Relaxed structures: Cmcm SrSn(010) on P63/mmc NiSb(0001)

4 cells of SrSn(010) on 7 of NiSb(0001), with [102] along [5-4-10]; the film is strained by +2.1% and −0.3% in the plane and −0.2% along its normal. The learned potential PET-MAD placed the film on the substrate, for up to three pairs of terminations. DFT then relaxed up to 6 Å on each side of the interface, with the rest of the substrate held and the rest of the film rigid, and the same atoms of each slab alone.

The interface (35 Ni, 35 Sb, 16 Sn and 16 Sr atoms), relaxed in r2SCAN+rVV10:
102
Lattice="-1.9574 10.171 0 -7.8296 -6.7807 0 0 0 35.84" pbc="T T F"
Sb -7.829 -2.263 6.881
Sb -3.914 -2.263 6.881
Sb -5.872 1.128 6.881
Sb -1.957 1.128 6.881
Sb -7.829 4.518 6.881
Sb -3.914 4.518 6.881
Sb -1.957 7.908 6.881
Ni -5.87 -3.392 8.099
Ni -7.828 -0.001 8.099
Ni -3.913 -0.001 8.099
Ni -9.785 3.389 8.099
Ni -5.87 3.389 8.099
Ni -1.956 3.389 8.099
Ni -3.913 6.779 8.099
Sb -7.827 -4.52 9.293
Sb -5.87 -1.13 9.293
Sb -1.955 -1.13 9.293
Sb -7.827 2.261 9.293
Sb -3.913 2.261 9.293
Sb -5.87 5.651 9.293
Sb -1.955 5.651 9.293
Ni -5.874 -3.392 10.639
Ni -7.831 -0.001 10.639
Ni -3.916 -0.001 10.639
Ni -0.001 -0.001 10.639
Ni -5.874 3.389 10.639
Ni -1.959 3.389 10.639
Ni -3.916 6.779 10.639
Sb -7.83 -2.26 11.885
Sb -3.915 -2.26 11.885
Sb -5.872 1.13 11.885
Sb -1.957 1.13 11.885
Sb -7.83 4.521 11.885
Sb -3.915 4.521 11.885
Sb -1.957 7.911 11.885
Ni -5.872 -3.39 13.16
Ni -7.83 0 13.16
Ni -3.915 0 13.16
Ni 0 0 13.16
Ni -5.872 3.39 13.16
Ni -1.957 3.39 13.16
Ni -3.915 6.781 13.16
Sb -7.87 -4.55 14.441
Sb -5.901 -1.151 14.412
Sb -3.931 2.274 14.436
Sb -5.875 5.628 14.417
Sb -1.938 -1.125 14.454
Sb -7.824 2.303 14.519
Sb -1.909 5.662 14.453
Ni -3.97 -0.007 15.643
Ni -3.846 6.75 15.649
Ni -5.964 -3.484 15.711
Ni -7.729 0.027 15.715
Ni -5.78 3.412 15.744
Ni -1.988 3.471 15.712
Ni -0.016 0.013 15.857
Sb -3.993 -2.365 16.693
Sb -2.162 1.219 16.95
Sb -7.717 4.518 17.024
Sb -7.827 -2.284 17.085
Sb -1.8 7.789 17.067
Sb -5.77 1.125 17.204
Sb -3.874 4.668 17.234
Ni -7.85 -4.978 18.087
Ni -1.165 -0.643 18.147
Ni -3.658 -0.434 18.107
Ni -4.016 7.225 18.082
Ni -7.688 -0.079 18.242
Ni -1.923 3.352 18.211
Ni -5.815 3.501 18.24
Sr -5.522 -2.991 19.52
Sr -8.673 2.927 19.82
Sr -4.007 1.62 19.969
Sr -2.397 5.697 19.981
Sn -2.469 -1.492 20.241
Sn -0.76 2.592 20.435
Sn -7.042 0.003 20.665
Sn -5.781 4.334 20.658
Sn -1.502 0.458 22.337
Sn -4.898 6.504 22.363
Sn -7.889 -2.105 22.461
Sn -6.43 2.178 22.552
Sr -4.679 -0.805 23.025
Sr -6.179 -4.99 23.06
Sr -3.223 3.465 23.124
Sr -1.755 7.729 23.153
Sr -7.885 -2.056 25.843
Sr -1.524 0.487 25.843
Sr -6.417 2.182 25.843
Sr -4.949 6.42 25.843
Sn -6.169 -5.017 26.546
Sn -4.701 -0.779 26.546
Sn -3.233 3.458 26.546
Sn -1.765 7.696 26.546
Sn -5.432 -2.901 28.508
Sn -3.964 1.337 28.508
Sn -8.857 3.032 28.508
Sn -2.496 5.575 28.508
Sr -2.253 -1.633 28.995
Sr -7.146 0.062 28.995
Sr -0.784 2.605 28.995
Sr -5.678 4.3 28.995

The strained slab of Cmcm SrSn(010) alone (16 Sn and 16 Sr atoms), relaxed in r2SCAN+rVV10:
32
Lattice="-1.9574 10.171 0 -7.8296 -6.7807 0 0 0 22.4" pbc="T T F"
Sr -5.436 -2.921 6.646
Sr -3.968 1.317 6.646
Sr -8.861 3.012 6.646
Sr -2.5 5.555 6.646
Sn -2.255 -1.65 7.177
Sn -7.149 0.046 7.177
Sn -0.787 2.588 7.177
Sn -5.68 4.284 7.177
Sn -7.884 -2.073 9.119
Sn -1.523 0.47 9.119
Sn -6.416 2.165 9.119
Sn -4.948 6.403 9.119
Sr -6.172 -5.04 9.834
Sr -4.704 -0.802 9.834
Sr -3.235 3.436 9.834
Sr -1.767 7.674 9.834
Sr -7.887 -2.078 12.557
Sr -1.525 0.465 12.557
Sr -6.419 2.16 12.557
Sr -4.951 6.398 12.557
Sn -6.171 -5.039 13.261
Sn -4.703 -0.801 13.261
Sn -3.235 3.437 13.261
Sn -1.767 7.675 13.261
Sn -5.434 -2.923 15.222
Sn -3.966 1.315 15.222
Sn -8.859 3.01 15.222
Sn -2.497 5.553 15.222
Sr -2.254 -1.655 15.71
Sr -7.148 0.041 15.71
Sr -0.786 2.583 15.71
Sr -5.68 4.278 15.71

The interface (35 Ni, 35 Sb, 16 Sn and 16 Sr atoms), relaxed in r2SCAN+rVV10:
102
Lattice="-1.9574 10.171 0 -7.8296 -6.7807 0 0 0 38.4" pbc="T T F"
Ni -5.875 -3.395 7.699
Ni -7.833 -0.004 7.699
Ni -3.918 -0.004 7.699
Ni -5.875 3.386 7.699
Ni -1.96 3.386 7.699
Ni -3.918 6.776 7.699
Ni -1.96 10.167 7.699
Sb -7.833 -2.263 8.651
Sb -3.918 -2.263 8.651
Sb -5.875 1.127 8.651
Sb -1.96 1.127 8.651
Sb -7.833 4.518 8.651
Sb -3.918 4.518 8.651
Sb -1.96 7.908 8.651
Ni -7.828 -6.781 10.111
Ni -5.871 -3.39 10.111
Ni -7.828 0 10.111
Ni -3.913 0 10.111
Ni -5.871 3.391 10.111
Ni -1.956 3.391 10.111
Ni -3.913 6.781 10.111
Sb -7.828 -4.52 11.33
Sb -5.871 -1.129 11.33
Sb -1.956 -1.129 11.33
Sb -7.828 2.261 11.33
Sb -3.913 2.261 11.33
Sb -5.87 5.651 11.33
Sb -1.956 5.651 11.33
Ni -5.872 -3.39 12.607
Ni -7.83 0 12.607
Ni -3.915 0 12.607
Ni 0 0 12.607
Ni -5.872 3.39 12.607
Ni -1.957 3.39 12.607
Ni -3.915 6.781 12.607
Sb -7.83 -2.26 13.883
Sb -3.915 -2.26 13.883
Sb -5.872 1.13 13.883
Sb -1.957 1.13 13.883
Sb -7.83 4.521 13.883
Sb -3.915 4.521 13.883
Sb -1.957 7.911 13.883
Ni -7.826 -6.772 15.136
Ni -5.878 -3.391 15.14
Ni -7.822 -0.009 15.12
Ni -3.919 -0.016 15.141
Ni -5.854 3.397 15.116
Ni -1.958 3.368 15.135
Ni -3.901 6.79 15.125
Sb -7.841 2.236 16.445
Sb -7.807 -4.523 16.518
Sb -5.845 -1.135 16.51
Sb -1.951 -1.106 16.505
Sb -3.91 2.251 16.493
Sb -1.967 5.618 16.467
Sb -5.884 5.672 16.469
Ni -5.916 3.38 17.63
Ni -7.837 -0.043 17.651
Ni -3.905 0.042 17.75
Ni -9.753 3.359 17.733
Ni -1.942 3.372 17.716
Ni -3.923 6.769 17.675
Ni -5.864 -3.364 17.756
Sb -3.822 -2.2 18.934
Sb -5.983 1.149 18.92
Sb -7.776 4.538 18.924
Sb -4.01 4.458 18.873
Sb -1.957 7.815 18.902
Sb -7.837 -2.248 18.981
Sb -1.85 1.13 18.963
Sr -5.559 -3.26 21.466
Sr -3.947 0.974 21.503
Sr -8.897 2.798 21.514
Sr -2.371 5.37 21.498
Sn -2.258 -1.925 22.395
Sn -7.111 -0.197 22.378
Sn -0.823 2.334 22.39
Sn -5.64 4.012 22.361
Sn -7.86 -2.328 24.303
Sn -1.517 0.202 24.294
Sn -6.383 1.913 24.288
Sn -4.937 6.127 24.266
Sr -6.174 -5.3 24.844
Sr -4.702 -1.075 24.839
Sr -3.203 3.178 24.831
Sr -1.734 7.416 24.841
Sr -7.873 -2.333 27.644
Sr -1.511 0.21 27.644
Sr -6.405 1.905 27.644
Sr -4.937 6.143 27.644
Sn -6.157 -5.295 28.347
Sn -4.689 -1.057 28.347
Sn -3.221 3.181 28.347
Sn -1.753 7.419 28.347
Sn -5.42 -3.178 30.308
Sn -3.952 1.06 30.308
Sn -8.845 2.755 30.308
Sn -2.484 5.298 30.308
Sr -2.24 -1.91 30.796
Sr -7.134 -0.215 30.796
Sr -0.772 2.328 30.796
Sr -5.666 4.023 30.796
